Relaxed point defects in Cu2In2Te3S (C2)

Each is one defect in a periodic cell, named by the atoms that it adds and removes. Nearby atoms may have rearranged, and its site needn't be the most stable one. Unless it was free, the lattice is the bulk crystal's, which may come from another functional.

Sb in place of one Te atom (Cu32In32S16SbTe47, charge -1), relaxed in r2SCAN+rVV10:
128
Lattice="-10.7771 -12.0277 -5.3835 10.7771 -12.0277 5.3835 -5.3911 -12.0277 10.8094" pbc="T T T"
S -5.39 -13.821 -2.686
In -7.316 -12.262 -2.087
Te -2.799 -16.695 -1.135
Te -9.527 -13.676 -1.127
Te -2.799 -10.677 -1.137
Te -2.805 -4.663 -1.141
Cu -4.765 -15.044 -0.88
Cu -4.775 -9.031 -0.885
Te 0.026 -19.523 0.041
Te -6.735 -16.496 0.011
Te -0.004 -13.496 0.007
Te -6.753 -10.467 0.015
Te -0.005 -7.476 -0.002
Te -0.007 -1.457 0.001
Cu -1.986 -24.068 0.883
Cu -8.705 -21.06 0.901
Cu -1.954 -18.062 0.889
Cu -8.704 -15.041 0.903
Cu -1.967 -12.035 0.891
Cu -1.976 -6.021 0.89
Te -3.942 -13.674 1.145
Te -3.95 -7.664 1.147
Te -3.933 -19.705 1.15
Te -10.676 -16.688 1.16
In -6.149 -18.31 2.088
In 0.595 -15.333 2.073
In -6.167 -12.282 2.075
In 0.576 -9.283 2.077
In 0.577 -3.26 2.086
In 0.618 -21.256 2.238
S -1.353 -22.861 2.687
S -8.084 -19.838 2.709
S -1.367 -16.821 2.695
S -8.087 -13.821 2.715
S 5.389 -13.822 2.69
S -1.352 -10.813 2.702
S 5.387 -7.81 2.691
S -1.35 -4.802 2.7
In -3.25 -21.331 3.325
In 3.348 -18.423 3.325
In -10.016 -18.308 3.336
In -3.275 -15.286 3.319
In 3.451 -12.3 3.313
In -3.283 -9.277 3.32
In 3.463 -6.274 3.313
Te 7.976 -10.675 4.239
Te -5.495 -22.702 4.261
Te -12.235 -19.697 4.288
Te -5.498 -16.685 4.261
Te 1.229 -13.69 4.251
Te -5.491 -10.684 4.266
Te 1.241 -7.668 4.256
Sb 1.174 -19.678 4.394
Cu -0.729 -24.059 4.51
Cu -7.465 -21.057 4.521
Cu -0.735 -18.047 4.484
Cu -7.469 -15.043 4.523
Cu 5.997 -15.049 4.498
Cu -0.735 -12.038 4.511
Cu 6.006 -9.03 4.503
Cu -0.73 -6.02 4.513
Te 4.022 -16.495 5.344
Te -2.695 -25.517 5.408
Te -9.428 -22.512 5.409
Te -2.722 -19.494 5.403
Te -9.432 -16.495 5.414
Te -2.699 -13.492 5.414
Te 4.038 -10.489 5.392
Te -2.693 -7.478 5.407
Cu -4.664 -30.081 6.296
Cu -11.399 -27.07 6.313
Cu -4.666 -24.062 6.295
Cu -11.404 -21.069 6.312
Cu 2.076 -21.027 6.31
Cu -4.683 -18.043 6.296
Cu 2.066 -15.054 6.279
Cu -4.665 -12.038 6.298
Te 0.115 -22.707 6.544
Te 0.078 -16.683 6.532
Te 6.833 -13.692 6.524
Te 0.1 -10.68 6.542
Te -6.635 -25.713 6.553
Te -13.394 -22.695 6.555
Te -6.647 -19.693 6.553
Te -6.638 -13.684 6.555
In 4.594 -18.276 7.439
In -2.125 -27.327 7.49
In -8.855 -24.319 7.493
In -2.112 -21.307 7.467
In -8.875 -18.31 7.498
In -2.115 -15.291 7.51
In 4.616 -12.3 7.476
In -2.118 -9.285 7.494
S -4.045 -28.865 8.107
S -4.042 -22.842 8.105
S -10.769 -19.841 8.108
S 2.708 -19.834 8.135
S -4.052 -16.83 8.108
S 2.688 -13.835 8.092
S -4.049 -10.816 8.106
In -5.968 -27.328 8.731
In 0.742 -24.329 8.716
In -5.973 -21.312 8.722
In 0.767 -18.305 8.7
In -5.976 -15.297 8.735
In 7.494 -15.297 8.71
In 0.767 -12.298 8.719
Te 5.28 -16.7 9.647
Te -1.468 -25.718 9.676
Te -1.454 -19.698 9.653
Te -1.461 -13.672 9.68
Cu -3.429 -30.073 9.93
Cu -3.433 -24.065 9.918
Cu 3.331 -21.06 9.929
Cu -3.426 -18.052 9.915
Cu 3.311 -15.048 9.906
Cu -3.43 -12.03 9.919
Te 1.345 -22.51 10.791
Te 1.339 -16.5 10.797
Cu -0.624 -27.073 11.695
Cu -0.622 -21.055 11.686
Te -2.593 -22.702 11.945
Te -2.598 -16.688 11.946
Te -2.567 -28.729 11.956
Te 4.149 -19.704 11.953
In 1.918 -24.311 12.874
In 1.928 -18.305 12.876
In 4.819 -21.293 14.15

Sb in place of one Te atom (Cu32In32S16SbTe47, charge +1), relaxed in r2SCAN+rVV10:
128
Lattice="-10.7771 -12.0277 -5.3835 10.7771 -12.0277 5.3835 -5.3911 -12.0277 10.8094" pbc="T T T"
S -5.4 -13.812 -2.688
S -5.41 -7.79 -2.697
In -7.335 -12.256 -2.101
Te -2.805 -16.691 -1.134
Te -9.535 -13.679 -1.129
Te -2.812 -10.668 -1.134
Te -2.797 -4.671 -1.143
Cu -4.772 -15.044 -0.889
Cu -4.776 -9.019 -0.902
Te 0.01 -19.512 0.022
Te -6.736 -16.494 0.007
Te -0.01 -13.479 -0.001
Te -6.759 -10.444 0
Cu -1.981 -24.086 0.875
Cu -8.703 -21.058 0.901
Cu -1.96 -18.055 0.889
Cu -8.699 -15.04 0.899
Cu -1.974 -12.032 0.889
Cu -1.963 -6.023 0.891
Te -3.931 -19.702 1.135
Te -10.67 -16.684 1.147
Te -3.944 -13.673 1.132
Te -3.936 -7.664 1.134
In -6.155 -18.312 2.079
In 0.596 -15.303 2.065
In -6.172 -12.27 2.074
In 0.586 -9.285 2.076
In 0.583 -3.267 2.076
In 0.58 -21.249 2.21
S -1.364 -22.871 2.68
S -8.087 -19.838 2.71
S -1.349 -16.834 2.7
S -8.08 -13.827 2.712
S -1.346 -10.815 2.698
S -1.347 -4.801 2.699
In -3.28 -21.351 3.296
In 3.321 -18.366 3.333
In -10.021 -18.302 3.328
In -3.283 -15.284 3.31
In 3.457 -12.295 3.308
In -3.274 -9.271 3.317
In 3.462 -6.278 3.308
Te 7.975 -10.682 4.244
Te -5.515 -22.716 4.259
Te -12.244 -19.69 4.285
Te -5.49 -16.703 4.263
Te 1.238 -13.691 4.257
Te -5.485 -10.684 4.269
Te 1.239 -7.671 4.257
Sb 1.166 -19.721 4.411
Cu -0.735 -24.065 4.502
Cu -7.473 -21.06 4.519
Cu -0.757 -18.046 4.509
Cu 6.014 -15.05 4.485
Cu -7.457 -15.049 4.518
Cu -0.725 -12.037 4.506
Cu 6.006 -9.035 4.497
Cu -0.727 -6.021 4.508
Te -2.701 -25.511 5.403
Te -9.446 -22.49 5.418
Te -2.699 -19.534 5.391
Te -9.426 -16.489 5.407
Te 4.044 -16.484 5.359
Te -2.691 -13.485 5.401
Te 4.039 -10.483 5.389
Te -2.693 -7.467 5.405
Cu -4.66 -30.077 6.296
Cu -11.397 -27.069 6.313
Cu -4.669 -24.063 6.292
Cu -11.419 -21.054 6.318
Cu 2.068 -21.049 6.345
Cu -4.653 -18.062 6.292
Cu 2.088 -15.053 6.284
Cu -4.657 -12.039 6.3
Te -6.637 -25.708 6.546
Te -13.402 -22.676 6.543
Te 0.117 -22.734 6.548
Te -6.634 -19.697 6.539
Te 0.114 -16.691 6.532
Te -6.623 -13.689 6.541
Te 6.838 -13.699 6.514
Te 0.104 -10.675 6.534
In 4.615 -18.277 7.447
In -2.121 -27.322 7.481
In -8.859 -24.312 7.494
In -2.101 -21.331 7.485
In -8.876 -18.303 7.491
In -2.105 -15.286 7.489
In 4.617 -12.304 7.461
In -2.116 -9.277 7.488
S -4.047 -28.856 8.105
S -4.049 -22.846 8.102
S 2.719 -19.832 8.141
S -4.027 -16.841 8.096
S 2.684 -13.826 8.098
S -4.044 -10.816 8.106
In -5.973 -27.322 8.726
In 0.749 -24.343 8.734
In -5.973 -21.305 8.724
In 0.774 -18.307 8.713
In -5.966 -15.308 8.717
In 7.497 -15.297 8.705
In 0.764 -12.282 8.718
Te -1.474 -25.726 9.679
Te -1.45 -19.705 9.657
Te 5.279 -16.694 9.652
Te -1.462 -13.679 9.677
Cu -3.437 -30.072 9.922
Cu -3.431 -24.065 9.912
Cu 3.341 -21.06 9.932
Cu -3.415 -18.056 9.91
Cu 3.313 -15.046 9.903
Cu -3.427 -12.033 9.919
Te 1.357 -22.509 10.789
Te -5.385 -19.498 10.806
Te 1.344 -16.49 10.797
Te -5.394 -13.493 10.797
Cu -0.616 -27.075 11.696
Cu -0.613 -21.061 11.687
Te -2.574 -28.718 11.941
Te -2.583 -22.707 11.934
Te 4.156 -19.698 11.948
Te -2.586 -16.694 11.935
In 1.931 -24.312 12.872
In 1.928 -18.303 12.876
S 0.005 -25.849 13.496
S 0 -19.841 13.497
In 4.813 -21.299 14.137

Sb in place of one Te atom (Cu32In32S16SbTe47, atomic moments summing to 0.7 μB), relaxed in r2SCAN+rVV10:
128
Lattice="-10.7771 -12.0277 -5.3835 10.7771 -12.0277 5.3835 -5.3911 -12.0277 10.8094" pbc="T T T"
S -5.397 -13.815 -2.687
S -5.403 -7.797 -2.698
In -7.328 -12.26 -2.097
Te -2.801 -16.691 -1.138
Te -9.531 -13.678 -1.13
Te -2.808 -10.672 -1.139
Te -2.8 -4.669 -1.146
Cu -4.769 -15.044 -0.886
Cu -4.776 -9.023 -0.897
Te 0.016 -19.515 0.025
Te -6.735 -16.496 0.008
Te -0.008 -13.486 0.001
Te -6.759 -10.45 0.001
Cu -1.983 -24.079 0.878
Cu -8.704 -21.059 0.9
Cu -1.956 -18.056 0.887
Cu -8.7 -15.04 0.899
Cu -1.972 -12.033 0.887
Cu -1.968 -6.022 0.888
Te -3.93 -19.702 1.139
Te -3.944 -13.674 1.137
Te -3.941 -7.666 1.138
Te -10.671 -16.686 1.152
In -6.153 -18.313 2.081
In 0.599 -15.312 2.064
In -6.171 -12.274 2.073
In 0.582 -9.285 2.075
In 0.58 -3.266 2.08
In 0.589 -21.251 2.211
S -1.359 -22.868 2.681
S -8.085 -19.839 2.709
S -1.349 -16.833 2.698
S -8.081 -13.825 2.712
S -1.349 -10.815 2.698
S -1.348 -4.802 2.698
In -3.272 -21.349 3.299
In 3.326 -18.386 3.329
In -10.016 -18.305 3.329
In -3.277 -15.288 3.311
In 3.457 -12.296 3.308
In -3.276 -9.274 3.316
In 3.463 -6.277 3.309
Te 7.976 -10.681 4.24
Te -5.508 -22.711 4.259
Te -12.237 -19.694 4.28
Te -5.49 -16.697 4.26
Te 1.236 -13.69 4.25
Te -5.486 -10.685 4.265
Te 1.241 -7.67 4.255
Sb 1.175 -19.715 4.405
Cu -0.733 -24.064 4.504
Cu -7.471 -21.06 4.52
Cu -0.752 -18.05 4.508
Cu -7.46 -15.046 4.52
Cu 6.007 -15.049 4.49
Cu -0.728 -12.037 4.507
Cu 6.007 -9.033 4.498
Cu -0.727 -6.021 4.509
Te -2.699 -25.514 5.404
Te -9.442 -22.5 5.414
Te -2.708 -19.529 5.394
Te -9.426 -16.494 5.408
Te 4.036 -16.49 5.351
Te -2.693 -13.49 5.402
Te 4.039 -10.485 5.389
Te -2.693 -7.472 5.404
Cu -4.661 -30.078 6.295
Cu -11.398 -27.068 6.312
Cu -4.668 -24.062 6.292
Cu -11.413 -21.057 6.313
Cu 2.068 -21.045 6.344
Cu -4.663 -18.056 6.292
Cu 2.083 -15.05 6.279
Cu -4.659 -12.04 6.297
Te -6.636 -25.71 6.548
Te -13.401 -22.68 6.549
Te 0.114 -22.728 6.549
Te -6.638 -19.697 6.544
Te 0.106 -16.688 6.533
Te -6.628 -13.687 6.547
Te 6.835 -13.697 6.52
Te 0.102 -10.678 6.536
In 4.612 -18.277 7.442
In -2.121 -27.326 7.482
In -8.857 -24.316 7.491
In -2.105 -21.326 7.483
In -8.877 -18.308 7.492
In -2.11 -15.29 7.491
In 4.616 -12.303 7.465
In -2.117 -9.282 7.487
S -4.045 -28.859 8.105
S -4.047 -22.845 8.103
S 2.717 -19.829 8.142
S -4.035 -16.837 8.099
S 2.685 -13.829 8.095
S -4.044 -10.818 8.104
In -5.97 -27.325 8.726
In 0.751 -24.34 8.73
In -5.974 -21.308 8.724
In 0.772 -18.306 8.711
In -5.97 -15.305 8.723
In 7.497 -15.298 8.707
In 0.766 -12.288 8.717
Te 5.281 -16.696 9.648
Te -1.47 -25.723 9.676
Te -1.451 -19.7 9.655
Te -1.459 -13.679 9.672
Cu -3.432 -30.074 9.923
Cu -3.431 -24.065 9.914
Cu 3.339 -21.06 9.93
Cu -3.42 -18.053 9.914
Cu 3.313 -15.047 9.904
Cu -3.428 -12.033 9.919
Te 1.353 -22.51 10.79
Te -5.389 -19.501 10.805
Te 1.343 -16.493 10.798
Te -5.395 -13.492 10.803
Cu -0.617 -27.075 11.694
Cu -0.616 -21.058 11.685
Te -2.571 -28.724 11.946
Te -2.587 -22.705 11.938
Te 4.153 -19.699 11.949
Te -2.591 -16.69 11.941
In 1.926 -24.314 12.871
In 1.928 -18.305 12.875
S 0.002 -25.85 13.496
S -0.002 -19.839 13.497
In 4.815 -21.301 14.138

One Cu vacancy (Cu15In16S8Te24), relaxed in r2SCAN+rVV10:
63
Lattice="-5.3911 0 10.8094 2.6955 -12.0277 -5.4047 18.8637 -24.0554 -10.8307" pbc="T T T"
S 20.21 -34.85 -13.543
Te 16.053 -28.711 -11.967
Te 18.853 -31.537 -10.823
Cu 16.898 -30.068 -9.931
Cu 16.893 -24.025 -9.938
Te 14.944 -25.706 -9.672
In 12.713 -24.319 -8.739
S 10.78 -19.831 -8.114
In 15.623 -21.326 -7.528
In 8.835 -18.31 -7.494
In 15.605 -27.285 -7.444
Te 13.365 -28.714 -6.569
Te 13.386 -22.705 -6.56
Cu 11.412 -21.067 -6.31
Cu 11.398 -15.027 -6.306
Te 9.427 -22.5 -5.431
Te 9.432 -16.489 -5.415
Cu 14.266 -24.105 -4.551
Cu 14.198 -30.08 -4.537
Cu 7.411 -21.111 -4.492
Cu 7.459 -15.044 -4.517
Te 12.259 -25.706 -4.276
Te 12.244 -19.698 -4.278
Te 5.488 -16.682 -4.261
Te 5.499 -10.673 -4.253
In 10.009 -24.325 -3.363
In 10.012 -18.314 -3.34
In 3.238 -9.302 -3.333
S 14.811 -28.878 -2.707
S 8.073 -19.84 -2.722
S 8.084 -13.82 -2.707
In 12.9 -27.323 -2.083
In 12.914 -21.323 -2.097
In 6.149 -18.306 -2.085
In 6.114 -12.335 -2.071
Te 10.664 -22.703 -1.182
Te 3.833 -13.574 -1.123
Te 3.929 -7.686 -1.141
Cu 8.703 -21.058 -0.908
Cu 8.707 -15.042 -0.895
Cu 1.964 -6.045 -0.873
Te 6.733 -22.501 -0.006
Te 6.719 -16.471 -0.014
Te 0.001 -1.449 0.012
Cu 4.748 -14.984 0.819
Cu 4.761 -21.052 0.883
Te 9.53 -19.689 1.121
Te 2.811 -16.674 1.145
Te 2.785 -10.764 1.05
In 7.31 -18.294 2.056
In 0.646 -9.324 2.058
In 0.602 -3.229 2.143
S 5.379 -13.814 2.684
S -1.327 -10.819 2.694
S -1.348 -4.775 2.702
In 3.446 -12.254 3.288
Te 1.226 -7.671 4.249
Te 1.245 -13.687 4.257
Cu -0.718 -12.036 4.519
Cu -0.72 -6 4.512
Te -2.685 -7.459 5.398
Te -2.589 -1.442 5.428
In -2.148 -3.274 7.473
